Relaxed structures: F-43m InSb(110) on Fdd2 Ag2O3(110)

3 cells of InSb(110) on 3 of Ag2O3(110), with [1-1-2] along [1-10]; the film is strained by +3.9% and −3.9% in the plane and −0.1% along its normal. The learned potential PET-MAD placed the film on the substrate, for up to three pairs of terminations. DFT then relaxed up to 6 Å on each side of the interface, with the rest of the substrate held and the rest of the film rigid, and the same atoms of each slab alone.

The interface (72 Ag, 30 In, 108 O and 30 Sb atoms), relaxed in r2SCAN+rVV10:
240
Lattice="0 8.3094 0 -10.8627 0 0 0 0 60.48" pbc="T T F"
O -7.563 2.692 7.058
O -3.942 2.692 7.058
O -0.321 2.692 7.058
Ag -9.347 2.508 7.77
Ag -5.726 2.508 7.77
Ag -2.105 2.508 7.77
O -9.507 4.848 8.365
O -5.886 4.848 8.365
O -2.265 4.848 8.365
O -8.676 0.571 8.544
O -5.055 0.571 8.544
O -1.435 0.571 8.544
Ag -9.266 6.896 8.61
Ag -5.645 6.896 8.61
Ag -2.024 6.896 8.61
O -10.402 2.494 9.693
O -6.781 2.494 9.693
O -3.16 2.494 9.693
Ag -7.269 4.428 9.747
Ag -3.648 4.428 9.747
Ag -0.027 4.428 9.747
O -7.597 6.417 9.875
O -3.976 6.417 9.875
O -0.355 6.417 9.875
Ag -8.182 1.221 10.395
Ag -4.561 1.221 10.395
Ag -0.94 1.221 10.395
O -9.418 8.162 11.106
O -5.798 8.162 11.106
O -2.177 8.162 11.106
O -8.553 4.089 11.207
O -4.932 4.089 11.207
O -1.311 4.089 11.207
Ag -8.136 6.855 11.81
Ag -4.516 6.855 11.81
Ag -0.895 6.855 11.81
O -7.659 1.684 12.341
O -4.038 1.684 12.341
O -0.417 1.684 12.341
Ag -10.858 3.645 12.588
Ag -7.238 3.645 12.588
Ag -3.617 3.645 12.588
O -10.371 5.615 12.638
O -6.75 5.615 12.638
O -3.129 5.615 12.638
Ag -9.048 1.153 13.748
Ag -5.427 1.153 13.748
Ag -1.806 1.153 13.748
O -8.561 7.492 13.698
O -4.94 7.492 13.698
O -1.319 7.492 13.698
O -9.466 3.11 13.978
O -5.845 3.11 13.978
O -2.224 3.11 13.978
Ag -9.953 6.242 14.507
Ag -6.332 6.242 14.507
Ag -2.712 6.242 14.507
O -10.3 0.748 15.201
O -6.679 0.748 15.201
O -3.058 0.748 15.201
O -7.585 4.902 15.201
O -3.964 4.902 15.201
O -0.343 4.902 15.201
Ag -9.953 3.563 15.896
Ag -6.332 3.563 15.896
Ag -2.712 3.563 15.896
O -9.466 6.694 16.424
O -5.845 6.694 16.424
O -2.224 6.694 16.424
Ag -9.048 0.343 16.655
Ag -5.427 0.343 16.655
Ag -1.806 0.343 16.655
O -8.561 2.312 16.704
O -4.94 2.312 16.704
O -1.319 2.312 16.704
O -10.371 4.189 17.765
O -6.75 4.189 17.765
O -3.129 4.189 17.765
Ag -10.858 6.159 17.814
Ag -7.238 6.159 17.814
Ag -3.617 6.159 17.814
O -7.655 8.117 18.045
O -4.035 8.117 18.045
O -0.414 8.117 18.045
Ag -8.143 2.939 18.573
Ag -4.522 2.939 18.573
Ag -0.901 2.939 18.573
O -9.395 1.599 19.268
O -5.774 1.599 19.268
O -2.153 1.599 19.268
O -8.49 5.754 19.268
O -4.869 5.754 19.268
O -1.248 5.754 19.268
Ag -8.143 0.26 19.962
Ag -4.522 0.26 19.962
Ag -0.901 0.26 19.962
O -7.655 3.391 20.491
O -4.035 3.391 20.491
O -0.414 3.391 20.491
Ag -10.858 5.349 20.721
Ag -7.238 5.349 20.721
Ag -3.617 5.349 20.721
O -10.371 7.319 20.771
O -6.75 7.319 20.771
O -3.129 7.319 20.771
O -8.561 0.887 21.831
O -4.94 0.887 21.831
O -1.319 0.887 21.831
Ag -9.048 2.856 21.881
Ag -5.427 2.856 21.881
Ag -1.806 2.856 21.881
O -9.466 4.814 22.111
O -5.845 4.814 22.111
O -2.224 4.814 22.111
Ag -9.953 7.945 22.64
Ag -6.332 7.945 22.64
Ag -2.712 7.945 22.64
O -10.3 2.451 23.334
O -6.679 2.451 23.334
O -3.058 2.451 23.334
O -7.585 6.606 23.334
O -3.964 6.606 23.334
O -0.343 6.606 23.334
Ag -9.953 5.266 24.029
Ag -6.332 5.266 24.029
Ag -2.712 5.266 24.029
O -9.466 0.088 24.557
O -5.845 0.088 24.557
O -2.224 0.088 24.557
Ag -9.048 2.046 24.787
Ag -5.427 2.046 24.787
Ag -1.806 2.046 24.787
O -8.561 4.016 24.837
O -4.94 4.016 24.837
O -1.319 4.016 24.837
O -10.385 5.91 25.904
O -6.758 5.861 25.926
O -3.202 5.867 25.924
Ag -7.231 7.825 25.887
Ag -0.065 7.889 25.924
Ag -3.59 7.868 25.965
O -7.604 1.526 26.108
O -0.45 1.548 26.201
O -4.026 1.556 26.193
Ag -0.923 4.721 26.749
Ag -8.136 4.59 26.761
Ag -4.571 4.56 26.771
O -1.369 7.653 27.425
O -8.474 7.586 27.456
O -5.846 3.199 27.6
O -9.376 3.255 27.59
O -2.253 3.458 27.597
O -4.768 7.636 27.584
Ag -8.806 1.331 27.688
Ag -5.307 1.253 27.727
Ag -0.901 1.974 28.198
O -0.428 5.266 28.62
O -4.275 5.127 28.696
O -7.914 5.159 28.726
Ag -2.972 7.087 28.857
Ag -10.79 7.193 28.925
Ag -7.318 7.035 28.995
O -6.722 0.705 29.072
O -10.178 0.893 29.069
Ag -2.879 3.966 29.474
Ag -6.17 3.711 29.619
Ag -9.797 3.925 29.609
O -1.373 2.773 30.132
Ag -2.966 1.223 30.658
O -6.775 6.389 30.899
Ag -6.899 1.214 31.127
O -2.971 6.763 31.105
Ag -9.555 0.93 31.212
O -0.771 0.283 31.393
O -3.256 3.977 31.536
O -4.8 0.724 31.716
In -4.95 6.981 31.658
O -9.537 3.494 31.764
O -6.32 3.613 31.787
In -8.014 4.933 31.817
O -0.392 5.702 31.864
In -0.867 3.681 31.987
Sb -1.53 7.146 32.351
Sb -4.65 3.595 32.827
O -4.892 5.541 33.25
Sb -8.002 0.578 33.395
Sb -5.188 0.349 34.619
Sb -8.628 5.724 34.552
Sb -1.137 2.822 34.693
In -9.132 2.87 34.666
In -2.33 0.249 34.883
In -5.89 5.994 35.107
Sb -8.582 1.462 37.075
In -5.793 1.492 37.075
Sb -4.961 4.232 37.075
In -2.172 4.262 37.075
In -9.414 7.032 37.075
Sb -1.341 7.002 37.075
Sb -4.961 0.077 39.382
In -2.172 0.107 39.381
Sb -1.341 2.847 39.382
In -9.414 2.877 39.381
Sb -8.582 5.617 39.382
In -5.793 5.647 39.381
Sb -8.582 1.462 41.688
In -5.793 1.492 41.688
Sb -4.961 4.232 41.688
In -2.172 4.262 41.688
In -9.414 7.032 41.688
Sb -1.341 7.002 41.688
Sb -4.961 0.077 43.995
In -2.172 0.107 43.995
Sb -1.341 2.847 43.995
In -9.414 2.877 43.995
Sb -8.582 5.617 43.995
In -5.793 5.647 43.995
Sb -8.582 1.462 46.302
In -5.793 1.492 46.302
Sb -4.961 4.232 46.302
In -2.172 4.262 46.302
In -9.414 7.032 46.302
Sb -1.341 7.002 46.302
Sb -4.961 0.077 48.609
In -2.172 0.107 48.608
Sb -1.341 2.847 48.609
In -9.414 2.877 48.608
Sb -8.582 5.617 48.609
In -5.793 5.647 48.608
Sb -8.574 1.408 50.88
Sb -4.953 4.178 50.88
Sb -1.332 6.948 50.88
In -5.78 1.432 50.977
In -2.159 4.202 50.977
In -9.401 6.971 50.977
In -2.445 0.495 52.641
In -9.687 3.265 52.641
In -6.066 6.034 52.641
Sb -5.091 0.217 53.47
Sb -1.471 2.987 53.47
Sb -8.712 5.757 53.47

The strained slab of F-43m InSb(110) alone (30 In and 30 Sb atoms), relaxed in r2SCAN+rVV10:
60
Lattice="0 8.3094 0 -10.8627 0 0 0 0 34.56" pbc="T T F"
Sb -8.62 1.419 6.638
Sb -4.999 4.187 6.639
Sb -1.377 6.957 6.641
In -5.973 1.683 7.476
In -2.353 4.452 7.476
In -9.593 7.224 7.476
In -9.282 2.625 9.131
In -5.661 5.395 9.13
In -2.04 8.165 9.131
Sb -1.219 2.605 9.246
Sb -8.461 5.375 9.246
Sb -4.84 8.144 9.246
Sb -8.475 1.279 11.511
In -5.685 1.309 11.51
Sb -4.854 4.049 11.511
In -2.064 4.079 11.51
In -9.306 6.848 11.51
Sb -1.233 6.819 11.511
In -9.306 2.694 13.817
Sb -1.233 2.664 13.818
Sb -8.475 5.434 13.818
In -5.685 5.464 13.817
Sb -4.854 8.203 13.818
In -2.064 8.233 13.817
Sb -8.475 1.279 16.124
In -5.685 1.309 16.124
Sb -4.854 4.049 16.124
In -2.064 4.079 16.124
In -9.306 6.848 16.124
Sb -1.233 6.819 16.124
In -9.306 2.694 18.431
Sb -1.233 2.664 18.431
Sb -8.475 5.434 18.431
In -5.685 5.464 18.431
Sb -4.854 8.203 18.431
In -2.064 8.233 18.431
Sb -8.475 1.279 20.738
In -5.685 1.309 20.737
Sb -4.854 4.049 20.738
In -2.064 4.079 20.737
In -9.306 6.848 20.737
Sb -1.233 6.819 20.738
In -9.306 2.694 23.044
Sb -1.233 2.664 23.045
Sb -8.475 5.434 23.045
In -5.685 5.464 23.044
Sb -4.854 8.203 23.045
In -2.064 8.233 23.044
Sb -8.466 1.225 25.316
Sb -4.845 3.995 25.316
Sb -1.224 6.764 25.316
In -5.672 1.249 25.413
In -2.051 4.019 25.413
In -9.293 6.788 25.413
In -2.337 0.312 27.077
In -9.579 3.081 27.077
In -5.958 5.851 27.077
Sb -4.984 0.034 27.906
Sb -1.363 2.804 27.906
Sb -8.604 5.574 27.906
